Relaxed surfaces of Zn3BaO4 (P3121)

Miller indices refer to the conventional cell with roughly a = 5.5 Å, c = 13.4 Å. A slab's termination, or an adsorbate's site, needn't be the most stable one. Unless it was free, the lattice is the bulk crystal's, which may come from another functional.

A (0001) slab (12 Ba, 48 O and 36 Zn atoms), relaxed in r2SCAN+rVV10 with the first 54 atoms held:
96
Lattice="5.4008 0 0 0 9.3545 0 0 0 41.8706" pbc="T T F"
O 4.931 1.591 14.327
O 2.231 6.268 14.327
Zn 3.746 0 14.418
Zn 1.046 4.677 14.418
O 2.231 3.086 14.508
O 4.931 7.763 14.508
Zn 3.894 2.955 15.473
Zn 1.194 7.632 15.473
O 5.233 4.301 15.945
O 2.533 8.978 15.945
Ba 1.022 1.77 16.59
Ba 3.722 6.447 16.59
O 3.808 2.005 17.236
O 1.108 6.682 17.236
Zn 3.312 0.173 17.707
Zn 0.612 4.85 17.707
O 1.557 3.475 18.672
O 4.258 8.152 18.672
Zn 3.528 3.245 18.763
Zn 0.827 7.922 18.763
O 1.613 0.389 18.853
O 4.313 5.066 18.853
Zn 0.894 1.895 19.819
Zn 3.595 6.572 19.819
O 4.461 2.382 20.29
O 1.76 7.059 20.29
Ba 3.357 0 20.935
Ba 0.657 4.677 20.935
O 1.76 2.296 21.581
O 4.461 6.973 21.581
Zn 3.595 2.782 22.052
Zn 0.894 7.459 22.052
O 4.313 4.288 23.017
O 1.613 8.966 23.017
Zn 0.827 1.433 23.108
Zn 3.528 6.11 23.108
O 4.258 1.202 23.198
O 1.557 5.88 23.198
Zn 0.612 4.504 24.164
Zn 3.312 9.181 24.164
O 1.108 2.672 24.635
O 3.808 7.349 24.635
Ba 3.722 2.907 25.28
Ba 1.022 7.585 25.28
O 2.533 0.377 25.926
O 5.233 5.054 25.926
Zn 1.194 1.722 26.397
Zn 3.894 6.399 26.397
O 4.931 1.591 27.362
O 2.231 6.268 27.362
Zn 3.746 0 27.453
O 2.231 3.086 27.543
Zn 1.046 4.677 27.453
O 4.931 7.763 27.543
Ba 3.33 0.333 8.037
O 1.714 2.309 8.521
O 4.241 7.45 8.616
Zn 2.823 3.485 9.258
Zn 0.555 7.447 9.277
O 1.624 8.957 9.896
Zn 0.78 1.448 10.047
Zn 3.41 6.332 9.981
O 4.071 4.476 10.087
O 1.459 5.955 10.095
O 4.262 1.164 10.198
Zn 0.497 4.547 10.974
Zn 3.317 9.173 11.152
O 1.109 2.742 11.54
O 3.789 7.365 11.652
Ba 3.751 2.883 12.254
Ba 1.037 7.589 12.313
O 2.505 0.399 12.896
O 5.253 5.05 12.868
Zn 1.185 1.77 13.333
Zn 3.9 6.357 13.359
Zn 3.885 2.908 28.538
Zn 1.199 7.675 28.511
O 5.206 4.278 28.974
O 2.553 8.981 29.003
Ba 1.05 1.794 29.617
Ba 3.737 6.443 29.558
O 1.089 6.667 30.218
O 3.81 1.935 30.33
Zn 0.616 4.859 30.719
Zn 3.197 0.13 30.896
O 1.562 3.513 31.673
O 1.37 0.201 31.783
Zn 3.481 3.229 31.824
O 4.159 8.077 31.776
Zn 0.71 7.7 31.89
O 4.324 5.075 31.975
Zn 0.123 1.192 32.613
Zn 3.255 6.585 32.594
O 1.541 6.582 33.255
O 4.414 2.368 33.35
Ba 0.629 4.344 33.834
